Relaxed structures from a DFT study of the 180° domain wall on (10-10) in R3c LiTaO3

They can include metastable forms and reference structures, such as a clean host or a free molecule. Learned potentials proposed many of the starting structures, and made any amorphous part.

The unit cell (LiTaO3), relaxed in r2SCAN+rVV10:
{"group": "R3c", "cell": {"a": 4.963, "c": 14.031}, "sites": [["Li", "6a", 0, 0, 0.1984], ["O", "18b", 0.0131, 0.3688, 0.7516], ["Ta", "6a", 0, 0, 0.4867]]}

The unit cell (LiTaO3), relaxed in LDA:
{"group": "R3c", "cell": {"a": 4.922, "c": 13.933}, "sites": [["Li", "6a", 0, 0, 0.302], ["O", "18b", 0.0345, 0.3472, 0.5818], ["Ta", "6a", 0, 0, 0.0125]]}

The unit cell (LiTaO3), relaxed in HSE06:
{"group": "R3c", "cell": {"a": 4.984, "c": 14.041}, "sites": [["Li", "6a", 0, 0, 0.1998], ["O", "18b", 0.012, 0.3723, 0.7512], ["Ta", "6a", 0, 0, 0.4867]]}

The unit cell (LiTaO3), relaxed in r2SCAN:
{"group": "R3c", "cell": {"a": 4.983, "c": 14.062}, "sites": [["Li", "6a", 0, 0, 0.301], ["O", "18b", 0.0373, 0.3457, 0.5819], ["Ta", "6a", 0, 0, 0.0134]]}

The unit cell (LiTaO3), relaxed in PBEsol:
{"group": "R3c", "cell": {"a": 4.984, "c": 14.038}, "sites": [["Li", "6a", 0, 0, 0.301], ["O", "18b", 0.038, 0.346, 0.582], ["Ta", "6a", 0, 0, 0.013]]}
